Relaxed structures from a DFT study of interstitial F at the metastable form of the coincidence interface of Al3Sc(111) with N-terminated wurtzite AlN(000-1)

They can include metastable forms and reference structures, such as a clean host or a free molecule. Learned potentials proposed many of the starting structures, and made any amorphous part.

A slab (Al133FN52Sc27, net moment 5.5 μB), relaxed in r2SCAN with the first 42 atoms held:
213
Lattice="11.5584 0 0 -5.7792 10.0099 0 0 0 37.69" pbc="T T F"
N 8.051 0.807 13.53
N -0.331 1.564 13.531
Al 9.42 2.101 13.467
N 8.975 3.933 13.534
N 4.977 0.054 13.588
N 2.796 2.352 13.649
N 5.889 3.166 13.575
N 0.543 4.616 13.584
N 3.635 5.432 13.571
N -1.694 6.969 13.589
N 1.389 7.705 13.645
N 4.478 8.525 13.577
N -3.926 9.286 13.589
N 6.724 6.248 13.651
Al 3.196 0.533 14.184
Al 6.301 1.373 14.181
Al 0.986 2.839 14.209
Al 4.128 3.683 14.192
Al 7.207 4.435 14.203
Al -1.216 5.163 14.187
Al 1.875 5.885 14.189
Al 4.902 6.737 14.185
Al -3.457 7.501 14.184
Al -0.384 8.271 14.18
Al 2.717 9.033 14.196
Al 5.828 9.775 14.185
Al -2.169 7.077 16.733
Al -3.611 9.604 16.727
Al -0.705 9.588 16.729
Al 6.504 2.029 16.802
Al 0.692 2.117 16.83
Sc 3.564 2.085 16.826
Al 5.026 4.549 16.766
Al 7.94 4.536 16.832
Al -0.761 4.61 16.803
Al 2.16 4.64 16.764
Sc 6.538 7.043 16.824
Sc 0.753 7.132 16.829
Al 3.672 7.075 16.76
Al 2.222 9.6 16.828
Al 5.111 9.616 16.797
Sc 9.395 2.08 16.916
F 0.963 2.856 4.922
N 0.972 2.86 6.419
N 3.202 0.556 6.534
N 4.095 3.646 6.525
N 1.867 5.944 6.534
N 4.97 6.722 6.526
N -3.471 7.487 6.54
N -0.363 8.255 6.528
N 6.305 1.326 6.581
N 7.196 4.405 6.559
N -1.255 5.181 6.558
N 2.75 9.035 6.559
N 5.86 9.793 6.552
Al 5.03 0.021 6.841
N 9.418 2.102 6.794
Al 5.822 3.085 6.84
Al 3.702 5.42 6.828
Al -1.641 6.962 6.839
Al 4.58 8.498 6.835
Al 8.041 0.848 6.872
Al -0.38 1.513 6.867
Al 2.821 2.394 6.851
Al 9.018 3.923 6.869
Al 0.467 4.694 6.858
Al 6.694 6.222 6.858
Al 1.363 7.76 6.86
Al -3.971 9.301 6.859
N 4.933 0.055 8.815
Al 9.421 2.099 8.829
N 2.732 2.331 8.775
N 5.878 3.167 8.814
N 0.57 4.639 8.783
N 3.612 5.444 8.808
N 6.768 6.221 8.797
N -1.718 6.99 8.815
N 1.422 7.721 8.799
N 4.494 8.521 8.81
N -3.887 9.268 8.802
N 8.077 0.768 8.888
N -0.307 1.613 8.857
N 8.94 3.922 8.885
Al 6.285 1.344 9.178
Al 4.08 3.645 9.188
Al -1.24 5.192 9.178
Al 4.958 6.725 9.196
Al -0.378 8.267 9.201
Al 5.863 9.787 9.177
Al 3.188 0.554 9.288
Al 1.004 2.872 9.316
Al 7.179 4.435 9.293
Al 1.866 5.94 9.286
Al -3.463 7.486 9.292
Al 2.743 8.995 9.292
N -1.215 5.197 11.148
N 5.867 9.766 11.146
N 3.184 0.563 11.213
N 6.273 1.347 11.151
N 1.018 2.871 11.212
N 4.08 3.637 11.164
N 7.173 4.454 11.207
N 1.853 5.942 11.206
N 4.969 6.719 11.17
N -3.477 7.488 11.217
N -0.359 8.263 11.178
N 2.723 8.988 11.207
Al 8.034 0.787 11.543
N 9.422 2.1 11.45
Al 8.971 3.956 11.548
Al 4.975 0.051 11.636
Al -0.309 1.556 11.559
Al 5.86 3.141 11.636
Al 3.642 5.431 11.632
Al -1.684 6.975 11.638
Al 4.515 8.51 11.638
Al 2.785 2.361 11.687
Al 0.531 4.655 11.667
Al 6.728 6.234 11.68
Al 1.393 7.722 11.676
Al -3.928 9.284 11.657
Sc 0.757 0.441 19.227
Al 3.627 0.398 19.169
Sc 6.516 0.378 19.221
Al 9.421 0.395 19.203
Al -0.712 2.944 19.205
Al 2.159 2.945 19.173
Al 5.07 2.906 19.155
Al 7.927 2.907 19.205
Sc -2.196 5.431 19.222
Al 0.717 5.42 19.154
Sc 3.619 5.42 19.226
Al 6.493 5.392 19.173
Al -3.596 7.937 19.171
Al -0.731 7.923 19.171
Al 2.206 7.921 19.173
Al 5.074 7.933 19.153
Sc 3.632 8.749 21.55
Al -0.702 1.249 21.567
Al 5.065 1.242 21.562
Al 7.952 1.24 21.564
Al 2.18 1.252 21.567
Sc 6.503 3.746 21.553
Al -2.164 3.76 21.566
Sc 0.732 3.761 21.55
Al 3.619 3.755 21.566
Al 5.066 6.247 21.564
Al -3.609 6.255 21.56
Al -0.718 6.258 21.554
Al 2.183 6.253 21.56
Al -5.038 8.761 21.562
Sc -2.158 8.756 21.55
Al 0.733 8.753 21.559
Al 0.736 2.078 23.923
Sc 3.626 2.081 23.949
Al 6.51 2.08 23.919
Sc 9.402 2.084 23.93
Al -0.712 4.587 23.921
Al 2.178 4.588 23.92
Al 5.073 4.581 23.923
Al 7.956 4.582 23.921
Al -2.156 7.093 23.926
Sc 0.729 7.088 23.929
Al 3.629 7.08 23.912
Sc 6.52 7.085 23.935
Al -3.592 9.588 23.932
Al -0.718 9.586 23.925
Al 2.172 9.591 23.914
Al 5.076 9.589 23.921
Sc 0.735 0.41 26.294
Al 3.63 0.403 26.336
Sc 6.508 0.413 26.254
Al 9.397 0.431 26.284
Al -0.714 2.92 26.288
Al 2.177 2.916 26.302
Al 5.083 2.911 26.309
Al 7.958 2.918 26.3
Sc -2.149 5.424 26.259
Al 0.731 5.429 26.301
Sc 3.641 5.419 26.276
Al 6.527 5.417 26.312
Al -3.58 7.93 26.321
Al -0.718 7.923 26.331
Al 2.158 7.915 26.273
Al 5.081 7.921 26.28
Al 8.02 1.273 28.633
Al 9.37 3.743 28.603
Sc 0.714 3.761 28.646
Al 2.245 6.203 28.601
Al 0.736 8.714 28.65
Sc 3.606 8.738 28.568
Al -0.701 1.234 28.67
Al 2.146 1.239 28.692
Al 5.151 1.196 28.749
Sc 6.489 3.737 28.691
Al 3.633 3.764 28.666
Al -3.575 6.246 28.678
Al 5.079 6.246 28.69
Al -0.731 6.269 28.713
Al -5.047 8.773 28.715
Sc -2.179 8.779 28.807
Al 0.963 7.034 30.804
Al 9.547 2.247 30.912
Al 0.752 2.091 31.035
Sc 3.623 2.088 30.968
Al 2.273 4.604 31.002
Al 8.299 4.696 30.995
Al 3.685 7.123 31.032
Sc 6.639 7.062 31.043
Al 5.015 9.644 31.041
Sc 2.029 9.782 31.046
Al 4.959 4.713 31.089
Al -3.847 9.747 31.151

A slab (Al133FN52Sc27, net moment 7.2 μB), relaxed in r2SCAN with the first 42 atoms held:
213
Lattice="11.5584 0 0 -5.7792 10.0099 0 0 0 37.69" pbc="T T F"
N 8.051 0.807 13.53
N -0.331 1.564 13.531
Al 9.42 2.101 13.467
N 8.975 3.933 13.534
N 4.977 0.054 13.588
N 2.796 2.352 13.649
N 5.889 3.166 13.575
N 0.543 4.616 13.584
N 3.635 5.432 13.571
N -1.694 6.969 13.589
N 1.389 7.705 13.645
N 4.478 8.525 13.577
N -3.926 9.286 13.589
N 6.724 6.248 13.651
Al 3.196 0.533 14.184
Al 6.301 1.373 14.181
Al 0.986 2.839 14.209
Al 4.128 3.683 14.192
Al 7.207 4.435 14.203
Al -1.216 5.163 14.187
Al 1.875 5.885 14.189
Al 4.902 6.737 14.185
Al -3.457 7.501 14.184
Al -0.384 8.271 14.18
Al 2.717 9.033 14.196
Al 5.828 9.775 14.185
Al -2.169 7.077 16.733
Al -3.611 9.604 16.727
Al -0.705 9.588 16.729
Al 6.504 2.029 16.802
Al 0.692 2.117 16.83
Sc 3.564 2.085 16.826
Al 5.026 4.549 16.766
Al 7.94 4.536 16.832
Al -0.761 4.61 16.803
Al 2.16 4.64 16.764
Sc 6.538 7.043 16.824
Sc 0.753 7.132 16.829
Al 3.672 7.075 16.76
Al 2.222 9.6 16.828
Al 5.111 9.616 16.797
Sc 9.395 2.08 16.916
F 4.961 0.059 4.386
Al 4.962 0.056 6.062
N 3.181 0.564 6.505
N 6.298 1.331 6.532
N 4.075 3.64 6.541
N 4.955 6.729 6.549
N -3.487 7.496 6.549
N -0.378 8.265 6.506
N 7.191 4.406 6.572
N -1.271 5.176 6.576
N 1.834 5.947 6.552
N 2.734 9.039 6.552
N 0.955 2.856 6.717
N 5.842 9.818 6.715
N 9.414 2.103 6.849
Al 8.09 0.784 6.895
Al -0.353 1.585 6.886
Al 2.728 2.382 6.878
Al 5.858 3.161 6.867
Al 8.952 3.922 6.867
Al 0.468 4.623 6.877
Al 3.628 5.401 6.883
Al 6.75 6.158 6.869
Al -1.687 6.941 6.881
Al 1.429 7.795 6.87
Al 4.491 8.576 6.87
Al -3.967 9.316 6.894
N 2.8 2.326 8.823
N 5.851 3.122 8.819
N 0.543 4.715 8.831
N 3.627 5.441 8.817
N 6.727 6.255 8.805
N -1.719 7.007 8.813
N 1.375 7.716 8.802
N 4.485 8.46 8.829
N -3.87 9.267 8.821
N 4.971 0.036 8.883
N 8.028 0.796 8.898
Al 9.386 2.113 8.857
N 8.959 3.942 8.931
N -0.382 1.588 9.076
Al 1.005 2.888 9.13
Al 5.856 9.753 9.13
Al 7.17 4.433 9.215
Al -1.24 5.207 9.231
Al 2.715 9 9.226
Al 3.219 0.547 9.274
Al 6.263 1.329 9.266
Al 4.086 3.625 9.261
Al 1.85 5.96 9.305
Al 4.956 6.72 9.305
Al -3.476 7.496 9.307
Al -0.379 8.273 9.265
N 1.027 2.893 11.148
N 5.863 9.731 11.136
N 3.18 0.556 11.218
N 6.262 1.35 11.198
N 4.082 3.646 11.196
N 7.156 4.457 11.174
N -1.223 5.209 11.177
N 1.863 5.952 11.218
N 4.96 6.712 11.218
N -3.477 7.48 11.224
N -0.365 8.257 11.213
N 2.716 8.992 11.179
Al -0.337 1.572 11.284
Al 8.03 0.783 11.548
N 9.39 2.106 11.453
Al 8.954 3.957 11.521
Al 4.959 0.05 11.648
Al 5.861 3.151 11.649
Al 0.536 4.641 11.645
Al 4.506 8.521 11.638
Al 2.757 2.36 11.655
Al 3.633 5.429 11.662
Al 6.73 6.225 11.685
Al -1.692 6.973 11.663
Al 1.399 7.728 11.68
Al -3.942 9.287 11.652
Sc 0.755 0.442 19.228
Al 3.626 0.398 19.171
Sc 6.515 0.378 19.222
Al 9.42 0.394 19.205
Al -0.713 2.944 19.207
Al 2.157 2.945 19.175
Al 5.07 2.906 19.156
Al 7.924 2.908 19.206
Sc -2.198 5.431 19.224
Al 0.716 5.418 19.154
Sc 3.619 5.42 19.229
Al 6.492 5.392 19.174
Al -3.597 7.938 19.171
Al -0.733 7.923 19.171
Al 2.206 7.92 19.174
Al 5.072 7.934 19.152
Al -0.704 1.249 21.568
Al 5.064 1.242 21.563
Al 7.951 1.24 21.565
Al 2.179 1.252 21.568
Sc 6.501 3.746 21.555
Al -2.165 3.76 21.567
Sc 0.731 3.761 21.554
Al 3.618 3.755 21.568
Al 5.065 6.248 21.565
Al -3.61 6.255 21.562
Al -0.719 6.258 21.555
Al 2.182 6.253 21.562
Sc 3.63 8.749 21.552
Al -5.039 8.761 21.562
Sc -2.159 8.756 21.552
Al 0.732 8.753 21.56
Al 0.734 2.079 23.925
Al 6.509 2.08 23.92
Sc 9.401 2.084 23.931
Al -0.713 4.588 23.923
Al 2.177 4.588 23.922
Al 5.072 4.582 23.925
Al 7.955 4.582 23.922
Al -2.158 7.093 23.928
Sc 0.727 7.089 23.93
Al 3.628 7.08 23.914
Sc 6.518 7.085 23.937
Al -3.593 9.588 23.934
Al -0.72 9.586 23.927
Al 2.17 9.591 23.916
Al 5.075 9.589 23.923
Sc 3.624 2.081 23.95
Sc 0.734 0.41 26.295
Al 3.628 0.403 26.337
Sc 6.507 0.413 26.255
Al 9.396 0.431 26.286
Al -0.715 2.92 26.289
Al 2.176 2.916 26.303
Al 5.082 2.911 26.31
Al 7.958 2.918 26.302
Sc -2.15 5.424 26.261
Al 0.73 5.429 26.303
Sc 3.639 5.419 26.277
Al 6.525 5.418 26.313
Al -3.582 7.93 26.322
Al -0.719 7.923 26.333
Al 2.157 7.915 26.275
Al 5.08 7.921 26.282
Al 8.018 1.272 28.636
Al 9.369 3.743 28.606
Sc 0.713 3.761 28.649
Al 2.244 6.203 28.602
Sc 3.605 8.737 28.57
Al -0.702 1.234 28.671
Al 2.145 1.239 28.693
Al 5.149 1.196 28.749
Sc 6.487 3.737 28.691
Al 3.632 3.764 28.667
Al -3.576 6.246 28.68
Al 5.078 6.246 28.692
Al -0.732 6.269 28.715
Al 0.734 8.715 28.653
Al -5.048 8.773 28.717
Sc -2.18 8.779 28.808
Al 0.963 7.033 30.806
Al 9.547 2.246 30.914
Al 0.752 2.09 31.036
Sc 3.623 2.087 30.969
Al 2.274 4.604 31.004
Al 8.293 4.693 30.998
Al 3.685 7.122 31.035
Sc 6.639 7.062 31.045
Al 5.015 9.644 31.043
Sc 2.032 9.78 31.05
Al 4.96 4.712 31.091
Al -3.847 9.747 31.152

A slab (Al133N52Sc27, net moment 6.4 μB), relaxed in r2SCAN with the first 42 atoms held:
212
Lattice="11.5584 0 0 -5.7792 10.0099 0 0 0 37.69" pbc="T T F"
N 8.051 0.807 13.53
N -0.331 1.564 13.531
Al 9.42 2.101 13.467
N 8.975 3.933 13.534
N 4.977 0.054 13.588
N 2.796 2.352 13.649
N 5.889 3.166 13.575
N 0.543 4.616 13.584
N 3.635 5.432 13.571
N -1.694 6.969 13.589
N 1.389 7.705 13.645
N 4.478 8.525 13.577
N -3.926 9.286 13.589
N 6.724 6.248 13.651
Al 3.196 0.533 14.184
Al 6.301 1.373 14.181
Al 0.986 2.839 14.209
Al 4.128 3.683 14.192
Al 7.207 4.435 14.203
Al -1.216 5.163 14.187
Al 1.875 5.885 14.189
Al 4.902 6.737 14.185
Al -3.457 7.501 14.184
Al -0.384 8.271 14.18
Al 2.717 9.033 14.196
Al 5.828 9.775 14.185
Al -2.169 7.077 16.733
Al -3.611 9.604 16.727
Al -0.705 9.588 16.729
Al 6.504 2.029 16.802
Al 0.692 2.117 16.83
Sc 3.564 2.085 16.826
Al 5.026 4.549 16.766
Al 7.94 4.536 16.832
Al -0.761 4.61 16.803
Al 2.16 4.64 16.764
Sc 6.538 7.043 16.824
Sc 0.753 7.132 16.829
Al 3.672 7.075 16.76
Al 2.222 9.6 16.828
Al 5.111 9.616 16.797
Sc 9.395 2.08 16.916
N 3.196 0.553 6.542
N 4.085 3.639 6.54
N 1.853 5.941 6.536
N 4.968 6.725 6.521
N -3.484 7.487 6.54
N -0.368 8.262 6.501
N 6.309 1.327 6.577
N 0.961 2.852 6.564
N 7.193 4.41 6.558
N -1.258 5.18 6.559
N 2.745 9.027 6.56
N 5.85 9.807 6.614
Al 5.028 0.025 6.837
N 9.42 2.101 6.815
Al 5.916 3.108 6.847
Al 6.701 6.166 6.834
Al 4.576 8.5 6.85
Al 8.048 0.842 6.88
Al -0.337 1.575 6.856
Al 2.696 2.367 6.86
Al 8.92 3.897 6.875
Al 0.532 4.596 6.862
Al 3.679 5.48 6.859
Al -1.659 7.024 6.856
Al 1.349 7.759 6.851
Al -3.978 9.3 6.876
N 4.936 0.04 8.812
Al 9.423 2.097 8.834
N 2.791 2.339 8.796
N 5.834 3.155 8.815
N 0.523 4.702 8.8
N 3.61 5.41 8.803
N 6.754 6.253 8.804
N -1.718 6.963 8.801
N 1.424 7.727 8.793
N 4.478 8.507 8.818
N -3.879 9.272 8.813
N 8.064 0.774 8.894
N 8.982 3.939 8.889
N -0.343 1.587 8.96
Al 6.269 1.338 9.186
Al 0.997 2.879 9.192
Al 7.176 4.446 9.198
Al 4.96 6.723 9.206
Al -0.373 8.26 9.201
Al 5.854 9.774 9.171
Al 3.2 0.554 9.296
Al 4.082 3.632 9.291
Al -1.241 5.198 9.289
Al 1.856 5.952 9.288
Al -3.473 7.485 9.294
Al 2.736 9.002 9.296
N 3.183 0.562 11.218
N 6.266 1.346 11.155
N 1.024 2.885 11.161
N 4.08 3.643 11.208
N 7.17 4.45 11.165
N -1.221 5.203 11.198
N 1.857 5.947 11.206
N 4.96 6.714 11.174
N -3.471 7.486 11.218
N -0.364 8.259 11.175
N 2.718 8.99 11.21
N 5.867 9.747 11.151
Al 8.03 0.789 11.545
Al -0.317 1.566 11.464
N 9.406 2.105 11.456
Al 4.971 0.051 11.64
Al 5.87 3.144 11.639
Al 8.954 3.954 11.552
Al 4.513 8.509 11.64
Al 2.767 2.36 11.681
Al 0.541 4.644 11.664
Al 3.639 5.438 11.652
Al 6.727 6.225 11.66
Al -1.689 6.982 11.663
Al 1.392 7.724 11.679
Al -3.933 9.282 11.657
Sc 0.757 0.441 19.227
Al 3.627 0.398 19.17
Sc 6.516 0.378 19.221
Al 9.42 0.395 19.203
Al -0.712 2.944 19.206
Al 2.159 2.945 19.174
Al 5.07 2.906 19.155
Al 7.926 2.907 19.205
Sc -2.197 5.431 19.223
Al 0.717 5.419 19.154
Sc 3.619 5.42 19.227
Al 6.493 5.392 19.174
Al -3.596 7.937 19.171
Al -0.732 7.923 19.171
Al 2.206 7.92 19.173
Al 5.073 7.933 19.153
Al -0.703 1.249 21.567
Al 5.065 1.242 21.562
Al 7.952 1.24 21.564
Al 2.18 1.252 21.567
Sc 6.502 3.746 21.553
Al -2.164 3.76 21.566
Sc 0.732 3.761 21.551
Al 3.619 3.755 21.567
Al 5.066 6.247 21.564
Al -3.609 6.255 21.56
Al -0.718 6.258 21.554
Al 2.183 6.253 21.56
Sc 3.632 8.749 21.55
Al -5.038 8.761 21.562
Sc -2.158 8.755 21.551
Al 0.733 8.753 21.559
Al 0.735 2.079 23.923
Sc 3.625 2.081 23.95
Al 6.51 2.08 23.919
Sc 9.402 2.084 23.93
Al -0.712 4.587 23.922
Al 2.178 4.588 23.921
Al 5.073 4.581 23.924
Al 7.956 4.582 23.921
Al -2.157 7.093 23.926
Sc 0.728 7.088 23.929
Al 3.629 7.08 23.913
Sc 6.519 7.085 23.936
Al -3.592 9.588 23.933
Al -0.719 9.586 23.926
Al 2.172 9.591 23.914
Al 5.076 9.589 23.922
Sc 0.735 0.41 26.294
Al 3.63 0.403 26.336
Sc 6.508 0.413 26.254
Al 9.397 0.431 26.285
Al -0.714 2.92 26.288
Al 2.177 2.916 26.302
Al 5.083 2.911 26.31
Al 7.958 2.918 26.3
Sc -2.149 5.424 26.259
Al 0.731 5.429 26.302
Sc 3.641 5.419 26.276
Al 6.526 5.417 26.312
Al -3.581 7.93 26.321
Al -0.718 7.923 26.332
Al 2.158 7.915 26.274
Al 5.081 7.921 26.281
Al 8.019 1.272 28.634
Al 9.37 3.743 28.603
Sc 0.714 3.761 28.647
Al 2.245 6.203 28.601
Sc 3.606 8.737 28.568
Al -0.701 1.234 28.67
Al 2.146 1.239 28.692
Al 5.15 1.196 28.749
Sc 6.488 3.737 28.692
Al 3.633 3.764 28.666
Al -3.575 6.246 28.677
Al 5.079 6.246 28.691
Al -0.731 6.269 28.713
Al 0.735 8.714 28.651
Al -5.047 8.773 28.716
Sc -2.179 8.779 28.807
Al 0.964 7.033 30.805
Al 9.548 2.246 30.911
Al 0.753 2.09 31.035
Sc 3.624 2.087 30.969
Al 2.275 4.604 31.002
Al 8.302 4.697 30.994
Al 3.686 7.122 31.033
Sc 6.64 7.061 31.044
Al 5.016 9.643 31.041
Sc 2.032 9.78 31.048
Al 4.96 4.713 31.091
Al -3.846 9.746 31.151
